Relaxed structures: amorphous SiO2/HfO2 with an oxide layer of 50% Dy and 50% Zr

Each slab has the added oxide between SiO2 below and HfO2 above. Learned potentials melted, quenched and relaxed it. DFT then relaxed only its middle, for up to 12 steps.

A slab (Dy4Hf24O110Si24Zr4), relaxed in r2SCAN:
166
Lattice="10.5 0 0 0 10.5 0 0 0 29" pbc="T T F"
O 3.003 5.303 5.042
O 2.218 7.992 5.076
O 0.328 6.162 5.275
O 0.389 10.054 5.312
O 3.007 0.001 5.605
O 3.948 2.685 5.596
Si 1.937 6.441 5.58
O 8.006 0.011 5.733
O 5.602 4.932 5.822
O 9.13 8.247 5.801
Si 1.809 9.397 5.838
Si 4.059 4.326 5.888
O 8.254 5.712 6.04
Si 9.46 9.825 6.096
Si 9.542 6.713 6.153
Si 3.913 1.186 6.315
O 5.473 0.71 6.471
Si 6.841 5.403 6.82
Si 6.946 0.243 6.977
O 2.064 6.485 7.206
O 3.537 4.511 7.369
O 1.465 8.93 7.4
O 6.519 6.773 7.643
O 9.767 10.467 7.586
O 10.076 6.903 7.68
O 3.166 1.264 7.76
O 6.835 9.361 7.847
O 7.665 1.368 7.928
O 7.048 4.171 7.875
Si 1.074 7.456 8.041
Si 9.141 1.09 8.602
Si 6.793 7.977 8.702
O 10.055 2.446 8.838
Si 3.637 4.232 8.938
O 4.913 3.271 9.134
Si 2.796 1.421 9.291
O 2.31 3.103 9.364
Si 6.454 3.82 9.361
O 8.279 8.147 9.362
O 1.294 7.266 9.611
O 1.468 0.64 9.758
O 0.428 4.879 9.774
O 3.778 5.549 9.836
O 5.59 7.626 9.755
Si 0.534 3.298 9.852
O 8.81 0.304 9.963
O 6.339 5.203 10.184
O 3.955 1.054 10.318
O 7.216 2.766 10.306
Si 8.916 9.239 10.385
Si 5.146 6.254 10.542
Si 0.591 6.256 10.714
O 0.027 9.183 10.73
Si 1.271 10.135 11.081
O 9.665 6.727 11.265
O 2.747 9.465 11.3
O 5.531 9.661 11.297
O 0.516 2.832 11.355
Si 4.118 10.349 11.427
O 8.098 8.983 11.743
Si 7.107 2.688 11.964
O 1.603 6.075 11.981
O 4.978 6.391 12.119
O 5.472 2.79 12.329
O 0.975 0.54 12.386
O 7.649 1.255 12.526
O 8.018 3.848 12.566
Si 1.127 2.154 12.721
O 2.715 2.583 12.745
O 4.298 0.537 12.926
Zr 9.18 7.673 13.04
Zr 6.619 9.976 13
Si 4.228 2.176 13.231
O 0.579 8.117 13.383
Si 1.249 6.616 13.524
O 7.729 6.483 13.824
O 10.342 5.792 13.913
O 0.199 2.425 13.971
Zr 5.704 6.322 14.046
O 5.771 8.481 14.134
O 8.359 9.283 14.119
Hf 8.638 4.619 14.347
O 2.496 6.709 14.517
Dy 9.101 0.935 14.567
O 6.383 4.459 14.667
O 4.477 2.465 14.771
O 6.655 0.621 14.899
O 8.278 2.78 15.248
Hf 6.306 2.683 15.621
O 5.009 6.612 15.88
Dy 3.342 8.218 15.951
Dy 6.957 9.172 15.966
O 8.626 5.328 16.201
O 1.97 9.896 16.436
O 8.777 10.372 16.508
O 5.006 9.54 16.851
O 6.207 3.497 17.441
Dy 5.089 5.449 17.811
O 3.159 7.092 17.928
Zr 1.678 0.502 17.966
O 3.441 1.682 18.016
O 10.418 1.73 17.98
O 3.149 4.402 18.024
O 7.023 6.716 18.014
O 0.085 4.398 18.107
Hf 8.84 5.563 18.054
O 10.422 6.929 18.076
O 6.833 1.038 18.214
Hf 4.881 0.26 18.443
Hf 8.891 0.383 18.392
Hf 1.635 5.578 18.545
O 0.209 9.85 18.923
O 3.024 9.845 19.057
O 8.331 9.101 19.188
O 8.383 4.002 19.302
Hf 6.732 2.805 19.455
Hf 3.366 3.04 19.614
Hf 10.418 2.982 19.608
Hf 10.213 8.108 19.647
O 5.387 9.174 19.598
O 5.166 4.034 19.717
Hf 6.861 7.798 19.674
Hf 3.54 8.07 19.669
O 1.603 1.71 20.038
O 5.078 6.709 20.029
O 5.046 1.533 20.123
O 8.702 1.606 20.09
O 1.645 4.275 20.076
O 8.67 6.74 20.121
O 1.629 7.091 20.076
O 10.376 7.995 21.749
O 3.369 2.747 21.768
O 6.866 2.748 21.764
O 10.367 2.749 21.765
O 3.369 7.995 21.751
O 6.873 7.998 21.75
O 6.871 5.468 21.943
O 10.371 5.467 21.949
O 3.371 0.22 21.955
O 6.87 0.221 21.959
O 10.372 0.221 21.953
O 3.373 5.465 21.951
Hf 1.621 1.336 22.247
Hf 8.622 1.337 22.248
Hf 1.623 6.582 22.231
Hf 5.121 6.584 22.23
Hf 8.622 6.586 22.229
Hf 5.12 1.337 22.251
Hf 3.372 4 23.349
Hf 6.87 4.003 23.345
Hf 10.369 4.001 23.347
Hf 3.371 9.243 23.339
Hf 6.872 9.246 23.341
Hf 10.373 9.244 23.337
O 1.617 2.702 23.722
O 5.122 2.705 23.725
O 8.619 2.707 23.72
O 1.621 7.946 23.707
O 5.125 7.952 23.702
O 8.624 7.953 23.702
O 1.621 5.145 23.765
O 5.122 5.149 23.765
O 8.618 5.151 23.763
O 1.621 10.389 23.769
O 5.118 10.392 23.774
O 8.624 10.393 23.769

A slab (Dy4Hf24O110Si24Zr4), relaxed in r2SCAN:
166
Lattice="10.5 0 0 0 10.5 0 0 0 29" pbc="T T F"
O 2.867 2.865 5.241
O 5.545 3.432 5.207
O 0.218 3.483 5.202
O 0.972 0.906 5.339
O 7.656 1.917 5.276
O 0.403 8.743 5.396
O 8.999 10.304 5.396
O 10.279 6.094 5.513
O 8.203 4.44 5.612
Si 1.363 2.436 5.729
Si 7.058 3.302 5.824
O 2.228 7.192 5.925
Si 0.024 10.211 5.917
Si 9.795 4.607 5.963
Si 7.805 0.562 6.141
Si 4.264 2.882 6.087
Si 0.621 7.326 6.136
O 6.435 10.212 6.137
O 4.045 9.175 6.386
O 4.459 1.349 6.615
Si 3.308 7.849 6.934
Si 5.028 10.358 6.919
O 4.31 6.599 7.224
O 4.238 3.925 7.344
O 1.403 2.57 7.351
O 6.815 3.069 7.395
O 10.083 4.404 7.574
O 0.079 10.281 7.555
O 8.265 0.832 7.686
O 0.199 7.421 7.721
O 2.075 5.135 7.756
Si 3.682 5.298 7.978
Si 1.043 3.939 8.151
O 2.537 8.238 8.323
O 5.268 10.115 8.498
Si 9.358 0.05 8.607
Si 7.031 3.476 8.949
O 6.949 5.088 8.956
Si 1.167 7.627 9.015
O 8.586 9.346 9.28
O 8.508 3.147 9.549
O 2.942 0.4 9.643
O 3.947 5.642 9.575
O 10.069 1.128 9.689
O 1.263 3.577 9.737
Si 4.328 10.06 9.847
O 5.961 2.72 9.953
O 1.382 6.362 9.979
O 8.714 6.92 9.967
O 0.383 8.656 9.978
Si 7.366 6.061 10.186
O 4.071 8.529 10.35
O 6.067 7.011 10.369
Si 9.313 8.377 10.371
O 7.687 0.92 10.627
Zr 1.619 1.529 10.564
Si 8.909 1.98 10.578
Si 4.484 6.97 10.554
O 5.122 0.373 11
Si 6.239 1.53 11.09
Hf 2.196 5.039 11.252
O 7.575 5.128 11.475
O 0.951 0.4 11.895
O 2.491 2.974 11.943
O 3.686 6.419 11.874
O 9.103 8.778 11.881
O 9.355 2.361 12.053
O 6.465 1.942 12.62
O 1.397 5.486 12.882
O 6.939 7.224 12.924
Si 7.675 5.737 12.993
O 9.191 6.216 13.418
O 2.709 0.853 13.455
Si 2.733 2.487 13.547
O 1.407 8.864 13.513
Si 1.246 10.445 13.502
Hf 8.233 1.613 13.672
Zr 8.375 8.325 13.683
O 7.776 10.227 13.94
O 7.179 4.616 13.982
Dy 2.81 7.239 13.968
O 10.358 0.614 14.154
O 4.167 2.799 14.194
O 1.512 3.009 14.515
O 4.376 9.034 14.522
Dy 0.005 4.813 14.592
Dy 5.05 0.648 14.989
O 9.307 2.787 14.982
O 4.632 6.305 14.964
Dy 5.461 4.252 15.234
O 6.844 2.099 15.269
O 7.472 7.423 15.442
O 1.771 5.883 15.526
O 1.838 0.246 15.593
Zr 5.438 7.937 15.776
Zr 0.535 1.723 15.896
O 9.928 6.401 16.148
O 6.445 9.813 16.218
O 1.492 8.329 16.322
Si 0.981 6.838 16.559
Hf 8.118 2.771 16.786
O 7.428 4.63 16.91
O 10.114 3.686 17.038
O 4.181 0.726 17.076
Hf 8.068 6.528 17.14
O 9.314 0.952 17.179
O 4.587 4.208 17.18
O 3.975 8.414 17.243
Hf 2.491 9.919 17.283
O 8.903 8.419 17.566
Hf 7.677 10.089 17.708
O 1.402 1.41 17.783
O 6.295 7.242 17.804
O 6.894 1.571 18.071
O 0.932 6.605 18.192
O 1.816 4.131 18.718
Hf 3.736 4.467 18.816
Hf 10.47 4.537 18.832
O 1.059 9.597 18.769
Hf 5.068 0.99 18.877
Hf 10.427 0.974 19.002
Hf 4.922 8.111 18.982
Hf 10.246 8.124 19.014
O 6.28 9.728 19.06
O 9.113 6.245 19.219
O 9.462 2.783 19.411
O 3.763 9.872 19.414
O 4.05 2.624 19.513
O 3.913 6.394 19.479
O 9.103 9.931 19.497
O 5.109 1.049 21.105
O 10.36 1.05 21.107
O 5.111 4.551 21.107
O 10.361 4.55 21.108
O 5.111 8.049 21.108
O 10.361 8.049 21.107
O 2.582 1.047 21.301
O 7.832 1.047 21.301
O 2.582 4.546 21.302
O 7.833 4.546 21.303
O 2.583 8.045 21.303
O 7.832 8.046 21.302
Hf 3.696 2.796 21.59
Hf 8.947 2.796 21.591
Hf 3.697 6.296 21.592
Hf 8.946 6.297 21.591
Hf 3.695 9.796 21.59
Hf 8.946 9.797 21.589
Hf 1.11 1.045 22.691
Hf 6.359 1.045 22.691
Hf 1.11 4.545 22.693
Hf 6.361 4.545 22.692
Hf 1.111 8.043 22.692
Hf 6.36 8.044 22.691
O 2.256 2.795 23.116
O 5.065 2.799 23.062
O 7.506 2.795 23.115
O 10.314 2.799 23.065
O 2.255 6.293 23.115
O 5.064 6.299 23.066
O 7.505 6.294 23.114
O 10.314 6.3 23.067
O 2.256 9.795 23.113
O 5.064 9.8 23.063
O 7.506 9.795 23.113
O 10.314 9.799 23.064

A slab (Dy4Hf24O110Si24Zr4), relaxed in r2SCAN:
166
Lattice="10.5 0 0 0 10.5 0 0 0 29" pbc="T T F"
O 1.528 5.65 5.186
O 10.086 7.745 5.285
O 4.692 8.739 5.326
O 2.846 0.21 5.434
O 2.357 2.89 5.387
O 7.409 8.107 5.373
O 0.362 1.265 5.461
O 3.949 4.829 5.81
O 2.122 8.178 5.805
Si 1.901 1.433 5.949
Si 2.369 4.428 5.94
Si 0.961 7.053 5.867
O 8.904 10.155 5.854
Si 8.849 8.543 6.006
Si 3.306 9.261 6.033
O 8.444 2.309 6.086
O 6.804 4.389 6.099
Si 5.981 8.136 6.137
Si 9.491 1.085 6.306
Si 5.364 5.053 6.58
O 5.612 6.641 6.62
Si 8.04 3.655 6.909
O 9.398 4.539 7.161
O 1.598 4.3 7.396
O 0.579 6.617 7.384
O 6.166 9.104 7.444
O 1.927 1.31 7.582
O 8.875 8.168 7.58
O 3.611 9.394 7.632
O 9.86 1.13 7.893
Si 0.256 5.11 7.899
O 5.057 4.369 8.011
O 7.438 3.297 8.387
Si 4.966 9.235 8.523
Si 0.757 1.27 8.698
Si 9.369 7.382 8.97
Si 6.07 3.753 9.141
O 9.963 5.764 9.213
O 5.005 7.829 9.329
O 5.316 2.395 9.617
O 0.109 8.221 9.65
O 4.976 10.374 9.627
O 0.604 2.604 9.654
O 0.939 0.115 9.822
O 8.145 7.312 9.975
O 6.534 4.675 10.331
Si 5.656 1.072 10.421
O 7.246 0.827 10.514
Si 0.21 9.453 10.643
Si 4.605 7.659 10.86
O 3.127 8.357 10.986
Si 0.079 2.865 11.214
Dy 8.297 5.573 11.197
O 4.353 6.106 11.206
O 9.236 9.746 11.316
O 9.969 4.297 11.408
O 9.411 1.777 11.623
Si 8.341 0.598 11.653
O 4.535 3.531 11.88
O 5.095 1.049 11.969
O 5.591 8.302 11.975
O 0.967 9.201 12.101
O 1.258 2.606 12.309
Si 4.741 5.061 12.339
Si 2.289 8.276 12.341
O 1.738 6.758 12.663
O 9.507 6.811 12.819
Si 4.822 2.337 12.913
O 6.328 5.27 12.863
O 7.734 0.186 13.1
Si 0.369 6.369 13.541
O 3.272 8.625 13.597
Dy 9.196 8.931 13.646
O 3.86 5.153 13.679
O 6.195 2.775 13.803
Zr 5.448 8.914 13.884
O 3.628 2.171 13.958
Si 6.783 4.301 14.111
Zr 1.582 2.962 14.206
O 8.375 4.317 14.169
O 0.706 4.967 14.288
O 7.314 8.263 14.574
O 0.587 7.561 14.707
O 5.24 0.155 14.795
Dy 3.082 6.708 14.819
O 1.689 0.97 14.921
Dy 7.235 1.05 15.327
O 9.201 10.393 15.283
O 5.056 7.565 15.395
O 10.409 2.715 15.485
O 6.192 4.984 15.479
Zr 3.597 1.21 15.902
O 9.005 6.462 15.895
Hf 6.962 6.824 16.024
O 2.609 3.187 16.11
Zr 9.215 4.263 16.059
Hf 0.18 0.734 16.275
O 7.733 2.943 16.367
O 5.149 2.207 16.616
O 2.171 6.261 16.671
Hf 0.275 7.237 16.766
O 0.787 9.199 16.802
O 4.006 10.031 17.108
O 7.109 0.096 17.381
Hf 6.121 3.678 17.538
O 1.829 0.83 17.593
Hf 2.241 4.312 17.642
O 0.226 5.095 17.577
O 7.567 5.23 17.612
O 9.687 1.471 17.939
O 4.271 4.788 17.943
O 6.702 7.671 17.857
Hf 5.657 9.397 18.091
Hf 2.361 9.349 18.204
O 9.431 7.275 18.558
O 1.409 7.632 18.683
O 4.097 8.144 18.822
O 6.865 2.693 19.022
O 1.463 3.083 19.003
Hf 7.792 0.965 19.16
Hf 7.781 6.335 19.28
Hf 0.71 1.324 19.367
Hf 4.136 6.263 19.404
Hf 0.42 6.125 19.491
O 2.362 5.375 19.774
O 6.163 10.241 19.77
O 5.925 5.546 19.857
O 2.091 10.327 19.873
O 9.451 0.142 19.965
O 9.229 5.116 19.951
O 0.613 1.207 21.532
O 4.114 1.205 21.534
O 7.616 1.208 21.533
O 0.616 6.455 21.531
O 4.115 6.455 21.529
O 7.614 6.458 21.531
O 0.618 3.929 21.727
O 4.117 3.929 21.728
O 7.616 3.93 21.727
O 0.621 9.18 21.729
O 4.117 9.179 21.729
O 7.616 9.181 21.728
Hf 2.367 5.044 22.015
Hf 5.867 5.044 22.015
Hf 9.367 5.044 22.014
Hf 2.369 10.294 22.019
Hf 5.867 10.294 22.018
Hf 9.368 10.294 22.016
Hf 0.617 2.457 23.116
Hf 4.117 2.459 23.118
Hf 7.617 2.459 23.116
Hf 0.618 7.707 23.115
Hf 4.116 7.706 23.116
Hf 7.616 7.708 23.115
O 2.365 1.166 23.488
O 5.867 1.165 23.488
O 9.367 1.162 23.488
O 2.367 3.607 23.545
O 5.867 3.606 23.542
O 9.367 3.603 23.539
O 2.369 6.415 23.485
O 5.865 6.414 23.485
O 9.365 6.412 23.486
O 2.367 8.856 23.547
O 5.867 8.855 23.544
O 9.367 8.852 23.539

A slab (Dy4Hf24O110Si24Zr4), relaxed in r2SCAN:
166
Lattice="10.5 0 0 0 10.5 0 0 0 29" pbc="T T F"
O 2.196 9.582 5.158
O 3.457 1.497 5.298
O 4.907 9.695 5.317
O 2.229 6.995 5.443
O 3.56 4.339 5.541
O 10.252 8.343 5.674
Si 3.481 10.419 5.729
Si 1.383 8.343 5.877
O 7.583 8.795 5.928
Si 3.714 2.834 6.228
Si 2.72 5.62 6.207
O 10.402 2.577 6.438
Si 6.082 9.27 6.393
O 9.355 0.16 6.514
O 1.267 4.969 6.528
Si 9.071 9.065 6.585
O 5.261 2.635 6.748
O 6.335 0.138 7.209
Si 0.986 3.529 7.202
Si 9.438 1.567 7.294
O 2.467 2.821 7.324
O 5.471 8.047 7.257
O 7.912 2.169 7.447
O 3.37 10.364 7.369
O 3.667 6.087 7.454
O 1.453 8.596 7.483
Si 6.341 1.71 7.564
O 9.073 8.654 8.173
Si 4.519 7.212 8.266
Si 2.511 9.425 8.387
O 0.241 3.894 8.575
O 10.253 1.353 8.688
O 9.43 6.233 8.914
O 5.771 1.646 9.049
O 3.45 8.221 8.977
O 5.491 6.584 9.4
O 8.174 4.16 9.49
Si 9.707 4.77 9.462
Si 9.195 7.714 9.472
O 1.811 9.997 9.706
Si 10.358 1.582 10.323
O 7.785 7.661 10.314
O 10.429 8.183 10.414
Si 5.339 1.635 10.576
O 1.229 2.381 10.716
Si 6.288 7.199 10.66
O 3.748 1.655 10.773
O 8.867 2.116 10.797
Si 7.789 3.315 10.813
Si 0.827 9.45 10.895
O 6.179 3.035 11.008
O 10.254 4.866 10.973
O 10.325 0.179 11.123
O 5.998 0.516 11.488
O 5.44 8.347 11.484
Si 2.613 2.471 11.669
O 6.103 6.145 11.972
O 3.432 3.812 12.059
O 8.015 4.212 12.144
O 1.644 9.176 12.272
Si 9.605 4.633 12.462
Si 5.197 7.383 12.798
Dy 5.406 4.133 12.98
O 2.173 1.767 13.078
O 10.246 3.292 13.065
O 3.734 6.84 13.08
O 9.533 5.963 13.313
O 8.229 9.48 13.279
Zr 6.673 0.337 13.357
O 6.516 2.36 13.787
Si 1.448 9.272 13.881
O 6.078 7.723 14.082
O 0.163 10.288 14.215
Zr 0.972 2.589 14.473
Dy 8.014 6.772 14.545
O 1.125 7.779 14.457
Si 9.097 9.945 14.557
Zr 2.904 5.914 14.72
O 5.489 10.254 14.669
O 1.706 4.304 14.772
O 4.398 4.577 14.873
O 7.019 4.794 14.931
O 2.622 9.812 14.868
O 8.302 0.793 15.055
Zr 7.532 2.847 15.455
O 9.079 8.618 15.533
O 9.638 3.243 15.594
O 4.35 6.832 15.895
O 9.516 5.93 16.155
Dy 5.441 8.736 16.187
Hf 0.214 7.554 16.281
O 1.324 1.584 16.426
Hf 5.541 5.302 16.506
O 1.831 6.398 16.454
Hf 2.43 0.004 16.736
O 5.927 3.064 16.682
Si 9.622 4.419 16.707
O 6.845 6.959 16.756
O 0.829 9.256 17.192
O 4.42 0.164 17.256
O 8.182 4.033 17.339
O 3.638 8.473 17.74
O 0.285 4.203 17.825
O 3.884 5.291 17.899
O 7.084 9.226 17.97
Hf 5.322 1.751 18.114
O 3.538 2.546 18.121
Hf 2.588 6.811 18.226
O 0.372 7.099 18.444
O 7.393 1.759 18.596
Dy 0.596 1.958 18.606
O 6.267 5.416 18.647
Hf 7.197 7.218 18.815
O 2.085 0.146 18.902
O 9.696 0.301 19.096
Hf 0.355 9.119 19.247
Hf 7.474 3.881 19.259
Hf 3.564 4.021 19.405
O 8.659 5.762 19.447
Hf 3.955 9.598 19.38
Hf 7.641 10.388 19.427
Hf 0.062 5.138 19.631
O 5.521 0.33 19.666
O 2.087 5.539 19.715
O 5.504 3.15 19.814
O 5.551 8.048 19.83
O 8.887 8.432 19.803
O 9.359 3.237 19.866
O 2.206 8.27 19.876
O 1.872 3.015 19.968
O 0.321 4.261 21.508
O 3.82 4.26 21.51
O 7.323 4.262 21.509
O 0.321 9.51 21.49
O 3.818 9.508 21.49
O 7.32 9.509 21.492
O 0.323 1.738 21.699
O 3.825 1.736 21.699
O 7.324 1.738 21.7
O 0.321 6.983 21.691
O 3.822 6.984 21.693
O 7.322 6.983 21.692
Hf 2.074 2.852 21.995
Hf 5.573 2.852 21.995
Hf 9.073 2.854 21.995
Hf 2.072 8.101 21.975
Hf 5.573 8.1 21.975
Hf 9.073 8.099 21.975
Hf 0.323 0.263 23.078
Hf 3.823 0.262 23.078
Hf 7.324 0.263 23.079
Hf 0.322 5.519 23.088
Hf 3.822 5.521 23.089
Hf 7.322 5.52 23.089
O 2.073 9.475 23.443
O 5.571 9.474 23.442
O 9.075 9.473 23.443
O 2.074 1.413 23.514
O 5.575 1.413 23.517
O 9.073 1.412 23.517
O 2.07 4.228 23.463
O 5.572 4.228 23.463
O 9.071 4.228 23.464
O 2.071 6.669 23.508
O 5.572 6.67 23.51
O 9.072 6.669 23.51

A slab (Dy4Hf24O110Si24Zr4), relaxed in r2SCAN:
166
Lattice="10.5 0 0 0 10.5 0 0 0 29" pbc="T T F"
O 2.8 1.732 5.03
O 3.78 4.45 5.123
O 2.109 9.531 5.263
O 5.702 6.305 5.378
O 2.849 6.98 5.455
Si 3.501 2.99 5.812
Si 4.111 5.93 5.774
O 8.087 7.658 5.849
Si 2.239 0.499 5.961
Si 1.842 8.138 6.104
O 0.204 7.961 6.161
O 4.866 2.257 6.303
O 8.111 5.045 6.251
Si 7.133 6.383 6.25
O 0.777 1.049 6.388
O 9.102 10.183 6.366
Si 9.228 8.556 6.618
O 8.94 2.442 6.675
Si 9.775 1.052 6.975
O 2.535 3.349 7.077
O 3.264 0.193 7.242
Si 8.142 3.76 7.276
O 4.159 5.885 7.398
O 6.579 3.515 7.554
O 2.259 8.384 7.673
Si 5.511 2.351 7.777
O 6.653 6.576 7.793
O 4.837 8.443 7.807
Si 3.508 9.333 8.136
Si 5.133 6.892 8.241
O 8.918 8.432 8.209
O 6.283 1.079 8.422
O 9.939 0.973 8.595
Si 2.794 3.078 8.646
O 4.367 2.756 8.846
O 8.663 4.085 8.787
O 1.803 1.81 9.209
Si 9.109 9.143 9.692
O 3.217 9.501 9.677
Si 0.482 1.022 9.842
O 5.011 6.694 9.824
Si 6.903 0.991 9.924
O 2.64 4.14 9.883
O 7.936 10.262 9.958
O 0.118 9.881 10.175
Si 8.114 3.925 10.276
O 7.565 2.398 10.354
O 6.975 5.013 10.54
O 5.631 0.825 10.892
O 9.023 8.095 10.879
Si 5.76 5.924 11.054
O 10.401 1.763 11.155
Si 2.821 9.153 11.208
O 9.335 4.123 11.322
Si 3.206 4.167 11.436
O 1.859 7.859 11.505
O 4.652 4.884 11.617
O 2.202 0.062 11.757
O 4.247 9.174 11.955
O 6.318 7.04 12.078
Zr 4.235 0.651 12.193
Si 9.863 2.88 12.229
O 2.143 5.167 12.153
O 3.297 2.723 12.258
Dy 10.132 8.835 12.494
Si 1.962 6.666 12.699
O 8.496 2.433 13.03
O 0.465 6.811 13.327
O 0.442 3.14 13.358
Si 6.915 7.335 13.558
O 5.842 0.956 13.683
O 3.081 7.117 13.726
O 8.529 7.636 13.72
O 9.23 10.467 14.023
O 6.637 5.872 14.3
Hf 7.766 1.369 14.407
Dy 2.193 2.71 14.401
O 6.136 8.462 14.432
O 3.608 10.394 14.354
O 0.896 9.02 14.757
Si 4.83 0.717 14.961
Zr 10.178 7.077 15.224
O 2.873 4.518 15.288
Dy 2.998 8.391 15.325
O 4.199 2.131 15.429
O 6.959 2.909 15.572
O 9.205 5.423 15.735
Zr 7.319 4.886 15.754
Hf 10.269 10.318 15.792
O 1.299 1.348 16.105
O 5.785 0.341 16.215
O 8.691 1.086 16.246
O 9.22 8.541 16.307
Si 3.779 5.151 16.394
Dy 6.881 8.71 16.442
O 4.205 6.724 16.471
O 1.388 7.047 16.467
O 5.254 4.46 16.823
Hf 5.44 2.376 17.111
O 7.131 6.364 17.274
O 2.986 10.07 17.768
O 3.063 4.968 17.909
O 0.012 0.133 18.03
Hf 1.88 1.198 18.053
O 7.567 9.943 18.062
O 5.413 8.54 18.202
Hf 8.487 1.257 18.297
O 3.808 2.324 18.335
O 6.822 2.26 18.433
O 10.38 5.637 18.388
Hf 1.695 6.534 18.368
O 9.614 2.848 18.503
Zr 5.209 6.454 18.494
Hf 8.517 6.428 18.832
O 3.505 7.263 19.231
O 1.279 8.201 19.277
O 1.565 2.72 19.449
O 9.005 8.146 19.535
Hf 3.446 9.242 19.529
Hf 3.322 3.829 19.703
Hf 10.465 4.045 19.729
O 6.739 7.094 19.677
Hf 6.851 9.139 19.703
Hf 10.437 9.535 19.763
O 4.937 5.026 19.972
O 1.8 0.053 20.12
O 8.674 0.182 20.185
O 8.719 5.09 20.23
O 1.76 5.185 20.15
O 5.148 10.185 20.202
O 3.436 3.948 21.847
O 6.935 3.947 21.849
O 3.436 9.196 21.848
O 6.935 9.197 21.849
O 10.434 9.198 21.847
O 10.435 3.949 21.851
O 3.436 1.224 22.044
O 6.936 1.225 22.045
O 10.435 1.225 22.045
O 3.436 6.475 22.046
O 6.937 6.474 22.045
O 10.437 6.476 22.041
Hf 1.684 0.112 22.33
Hf 5.186 0.111 22.332
Hf 8.684 0.113 22.332
Hf 1.685 5.362 22.333
Hf 5.185 5.362 22.333
Hf 8.686 5.362 22.332
Hf 3.436 2.698 23.431
Hf 6.936 2.699 23.433
Hf 10.436 2.698 23.433
Hf 3.436 7.948 23.432
Hf 6.937 7.947 23.432
Hf 10.436 7.947 23.431
O 1.689 3.992 23.805
O 5.182 3.992 23.806
O 8.682 3.994 23.807
O 1.684 9.242 23.803
O 5.185 9.242 23.805
O 8.684 9.242 23.805
O 1.685 1.551 23.855
O 5.185 1.552 23.857
O 8.686 1.553 23.858
O 1.684 6.801 23.857
O 5.186 6.802 23.857
O 8.688 6.801 23.858
